Relaxed structures: I41/amd ZrSiO4(100) on P-3m1 Pd3P2S8(0001)

2 cells of ZrSiO4(100) on 2 of Pd3P2S8(0001), with [010] along [11-20]; the film is strained by +3.9% and −0.8% in the plane and −0.2% along its normal. The learned potential PET-MAD placed the film on the substrate, for up to three pairs of terminations. DFT then relaxed up to 6 Å on each side of the interface, with the rest of the substrate held and the rest of the film rigid, and the same atoms of each slab alone.

The interface (96 O, 12 P, 18 Pd, 48 S, 24 Si and 24 Zr atoms), relaxed in r2SCAN+rVV10:
222
Lattice="6.8632 0 0 0 11.8874 0 0 0 57.6" pbc="T T F"
S 3.428 1.979 7.09
S 6.86 7.923 7.09
P 3.432 1.985 8.988
P 0 7.929 8.988
S 1.843 1.07 10.056
S 5.018 1.069 10.058
S 3.434 3.817 10.056
S 1.586 7.013 10.058
S 5.274 7.013 10.056
S 0.002 9.76 10.056
Pd 3.429 0 11.411
Pd 1.711 2.977 11.409
Pd 5.149 2.975 11.414
Pd 6.86 5.944 11.411
Pd 1.717 8.919 11.414
Pd 5.143 8.921 11.409
S 0.001 2.13 12.763
S 1.585 4.881 12.762
S 5.276 4.881 12.767
S 3.433 8.074 12.763
S 1.844 10.824 12.767
S 5.016 10.825 12.762
P 0 3.962 13.825
P 3.432 9.906 13.825
S 3.432 1.981 14.349
S 0 7.925 14.349
S 0 3.962 15.731
S 3.432 9.906 15.731
P 3.432 1.981 16.255
P 0 7.925 16.255
S 1.845 1.065 17.309
S 5.018 1.065 17.309
S 3.432 3.813 17.309
S 1.586 7.009 17.309
S 5.277 7.009 17.309
S 0 9.756 17.309
Pd 3.432 0 18.671
Pd 1.716 2.972 18.671
Pd 5.147 2.972 18.671
Pd 0 5.944 18.671
Pd 1.716 8.915 18.671
Pd 5.147 8.915 18.671
S 0 2.131 20.032
S 1.586 4.878 20.032
S 5.277 4.878 20.032
S 3.432 8.075 20.032
S 1.845 10.822 20.032
S 5.018 10.822 20.032
P 0 3.962 21.086
P 3.432 9.906 21.086
S 3.432 1.981 21.61
S 0 7.925 21.61
S 0 3.962 22.992
S 3.432 9.906 22.992
P 3.432 1.981 23.516
P 0 7.925 23.516
S 1.596 7.007 24.545
S 1.847 1.06 24.592
S 5.017 1.05 24.578
S 3.423 3.81 24.577
S 5.269 7.014 24.554
S 6.858 9.767 24.556
Pd 1.709 2.972 25.948
Pd 5.146 2.967 25.922
Pd 0.001 5.947 25.897
Pd 1.716 8.917 25.895
Pd 5.145 8.919 25.914
Pd 3.433 11.876 25.947
S 5.251 4.899 27.223
S 3.425 8.045 27.222
S 6.854 2.153 27.328
S 1.577 4.889 27.288
S 1.835 10.806 27.285
S 5.008 10.8 27.332
P 6.812 4.026 28.326
P 3.402 9.838 28.325
S 6.611 4.29 30.2
S 3.252 9.561 30.201
O 4.028 0.532 31.734
O 0.595 1.472 31.734
O 4.005 6.454 31.766
O 0.572 7.436 31.765
Si 0.586 0.263 32.804
Si 4.018 1.74 32.805
O 2.803 2.857 32.777
O 5.232 2.856 32.806
O 1.789 5.103 32.816
Si 0.578 6.221 32.839
Si 4.01 7.669 32.841
O 5.22 8.786 32.819
O 1.799 11.032 32.802
O 6.233 11.033 32.778
Zr 0.586 3.161 32.932
O 6.215 5.122 32.879
O 2.783 8.767 32.881
Zr 4.014 10.73 32.932
Zr 4.01 4.78 32.969
Zr 0.577 9.11 32.97
O 4.007 0.734 34.133
O 0.579 1.267 34.132
O 4.015 6.662 34.161
O 0.585 7.226 34.16
O 0.586 3.616 34.995
O 3.996 4.316 35.004
O 0.566 9.573 35.004
O 4.016 10.273 34.995
Zr 4.008 0.266 36.203
Zr 0.576 1.734 36.202
O 2.761 2.162 36.212
O 5.254 2.165 36.205
Si 4.007 3.209 36.21
Si 0.577 4.729 36.201
O 1.823 5.777 36.211
O 6.193 5.776 36.206
Zr 4.008 6.209 36.213
Zr 0.576 7.679 36.213
O 2.761 8.114 36.209
O 5.254 8.11 36.208
Si 4.009 9.16 36.201
Si 0.574 10.679 36.21
O 1.823 11.722 36.208
O 6.193 11.728 36.209
O 0.572 3.648 37.421
O 4.014 4.297 37.42
O 0.572 9.592 37.421
O 4.014 10.241 37.42
O 4.007 0.675 38.29
O 0.575 1.326 38.29
O 4.007 6.618 38.29
O 0.575 7.269 38.29
Si 0.574 0.236 39.503
Si 4.01 1.764 39.504
O 2.767 2.815 39.504
O 5.255 2.816 39.505
Zr 0.576 3.225 39.504
Zr 4.005 4.717 39.504
O 1.818 5.131 39.502
O 6.193 5.127 39.506
Si 0.574 6.18 39.503
Si 4.01 7.708 39.504
O 2.767 8.758 39.504
O 5.255 8.76 39.505
Zr 0.576 9.169 39.504
Zr 4.005 10.661 39.504
O 1.818 11.075 39.502
O 6.193 11.071 39.506
O 4.003 0.676 40.718
O 0.582 1.325 40.717
O 4.003 6.62 40.718
O 0.582 7.269 40.717
O 0.576 3.646 41.587
O 4.007 4.298 41.587
O 0.576 9.59 41.587
O 4.007 10.241 41.587
Zr 4.007 0.254 42.801
Zr 0.574 1.745 42.801
O 2.761 2.155 42.803
O 5.25 2.159 42.799
Si 4.006 3.208 42.8
Si 0.578 4.736 42.8
O 1.823 5.788 42.802
O 6.198 5.787 42.8
Zr 4.007 6.197 42.801
Zr 0.574 7.689 42.801
O 2.761 8.099 42.803
O 5.25 8.103 42.799
Si 4.006 9.151 42.8
Si 0.578 10.68 42.8
O 1.823 11.732 42.802
O 6.198 11.73 42.8
O 0.572 3.648 44.015
O 4.014 4.297 44.014
O 0.572 9.592 44.015
O 4.014 10.241 44.014
O 4.007 0.675 44.884
O 0.575 1.326 44.884
O 4.007 6.618 44.884
O 0.575 7.269 44.884
Si 0.576 0.241 46.096
Si 4.007 1.758 46.096
O 2.76 2.806 46.091
O 5.254 2.805 46.092
Zr 0.575 3.244 46.098
Zr 4.007 4.699 46.097
O 1.823 5.139 46.09
O 6.192 5.139 46.094
Si 0.576 6.185 46.096
Si 4.007 7.702 46.096
O 2.76 8.749 46.091
O 5.254 8.749 46.092
Zr 0.575 9.187 46.098
Zr 4.007 10.643 46.097
O 1.823 11.082 46.09
O 6.192 11.083 46.094
O 4.006 0.653 47.307
O 0.575 1.348 47.306
O 4.006 6.596 47.307
O 0.575 7.291 47.306
O 0.578 3.706 48.159
O 4.004 4.236 48.159
O 0.578 9.65 48.159
O 4.004 10.18 48.159
Zr 4.006 0.186 49.346
Zr 0.575 1.808 49.346
Zr 4.006 6.13 49.346
Zr 0.575 7.751 49.346
O 2.791 2.124 49.517
O 5.223 2.124 49.514
Si 4.007 3.24 49.499
Si 0.576 4.7 49.501
O 1.792 5.817 49.518
O 6.223 5.817 49.519
O 2.791 8.067 49.517
O 5.223 8.068 49.514
Si 4.007 9.184 49.499
Si 0.576 10.643 49.501
O 1.792 11.761 49.518
O 6.223 11.761 49.519
O 0.576 3.473 50.554
O 4.007 4.467 50.554
O 0.576 9.416 50.554
O 4.007 10.41 50.554

The strained slab of I41/amd ZrSiO4(100) alone (96 O, 24 Si and 24 Zr atoms), relaxed in r2SCAN+rVV10:
144
Lattice="6.8632 0 0 0 11.8874 0 0 0 32" pbc="T T F"
O 4.003 0.499 6.602
O 0.57 1.499 6.603
O 4.003 6.443 6.602
O 0.57 7.443 6.603
O 2.789 2.848 7.639
O 5.216 2.847 7.64
O 1.784 5.094 7.64
O 6.221 5.095 7.64
O 2.789 8.791 7.639
O 5.216 8.791 7.64
O 1.784 11.038 7.64
O 6.221 11.038 7.64
Si 0.571 0.27 7.656
Si 4.002 1.728 7.656
Si 0.571 6.213 7.656
Si 4.002 7.672 7.655
Zr 0.571 3.165 7.804
Zr 4.002 4.777 7.803
Zr 0.571 9.109 7.804
Zr 4.002 10.72 7.804
O 4.002 0.734 8.992
O 0.571 1.265 8.992
O 4.002 6.678 8.992
O 0.571 7.208 8.992
O 0.571 3.622 9.848
O 4.002 4.321 9.848
O 0.571 9.565 9.848
O 4.002 10.264 9.848
Zr 4.003 0.268 11.056
Zr 0.571 1.731 11.056
O 2.755 2.166 11.059
O 5.249 2.164 11.056
Si 4.003 3.212 11.056
Si 0.57 4.731 11.056
O 1.818 5.777 11.059
O 6.187 5.778 11.056
Zr 4.003 6.211 11.056
Zr 0.571 7.675 11.056
O 2.755 8.11 11.059
O 5.249 8.108 11.056
Si 4.003 9.155 11.056
Si 0.57 10.675 11.056
O 1.818 11.72 11.059
O 6.187 11.722 11.056
O 0.566 3.647 12.269
O 4.008 4.296 12.268
O 0.566 9.591 12.269
O 4.008 10.24 12.268
O 4.002 0.674 13.139
O 0.569 1.325 13.139
O 4.002 6.618 13.139
O 0.569 7.269 13.139
Si 0.569 0.235 14.351
Si 4.005 1.764 14.352
O 2.761 2.814 14.352
O 5.25 2.815 14.353
Zr 0.57 3.224 14.352
Zr 4 4.716 14.352
O 1.813 5.13 14.35
O 6.187 5.126 14.354
Si 0.569 6.179 14.351
Si 4.005 7.707 14.352
O 2.761 8.758 14.352
O 5.25 8.759 14.353
Zr 0.57 9.168 14.352
Zr 4 10.66 14.352
O 1.813 11.074 14.35
O 6.187 11.07 14.354
O 3.998 0.675 15.566
O 0.577 1.324 15.565
O 3.998 6.619 15.566
O 0.577 7.268 15.565
O 0.57 3.646 16.435
O 4.001 4.297 16.435
O 0.57 9.589 16.435
O 4.001 10.241 16.435
Zr 4.002 0.253 17.649
Zr 0.568 1.744 17.649
O 5.244 2.159 17.647
Si 4 3.207 17.648
Si 0.573 4.736 17.648
O 1.818 5.787 17.65
O 6.193 5.786 17.648
Zr 4.002 6.196 17.649
Zr 0.568 7.688 17.649
O 5.244 8.102 17.647
Si 4 9.151 17.648
Si 0.573 10.679 17.648
O 1.818 11.731 17.65
O 6.193 11.73 17.648
O 2.756 2.154 17.651
O 2.756 8.098 17.651
O 0.566 3.647 18.863
O 4.008 4.296 18.862
O 0.566 9.591 18.863
O 4.008 10.24 18.862
O 4.002 0.674 19.732
O 0.569 1.325 19.732
O 4.002 6.618 19.732
O 0.569 7.269 19.732
Si 0.571 0.24 20.944
Si 4.002 1.758 20.944
O 2.755 2.805 20.939
O 5.249 2.805 20.941
Zr 0.57 3.243 20.946
Zr 4.002 4.698 20.945
O 1.817 5.138 20.938
O 6.186 5.138 20.942
Si 0.571 6.184 20.944
Si 4.002 7.701 20.944
O 2.755 8.749 20.939
O 5.249 8.748 20.941
Zr 0.57 9.186 20.946
Zr 4.002 10.642 20.945
O 1.817 11.081 20.938
O 6.186 11.082 20.942
O 4.001 0.652 22.155
O 0.569 1.347 22.154
O 4.001 6.596 22.155
O 0.569 7.29 22.154
O 0.572 3.705 23.007
O 3.999 4.235 23.007
O 0.572 9.649 23.007
O 3.999 10.179 23.007
Zr 4.001 0.185 24.194
Zr 0.569 1.807 24.195
Zr 4.001 6.129 24.194
Zr 0.569 7.75 24.195
Si 4.002 3.239 24.348
Si 0.57 4.699 24.349
Si 4.002 9.183 24.348
Si 0.57 10.643 24.349
O 2.785 2.123 24.365
O 5.218 2.123 24.362
O 1.786 5.817 24.366
O 6.218 5.817 24.367
O 2.785 8.066 24.365
O 5.218 8.067 24.362
O 1.786 11.76 24.366
O 6.218 11.76 24.367
O 0.571 3.472 25.402
O 4.002 4.466 25.402
O 0.571 9.415 25.402
O 4.002 10.41 25.402
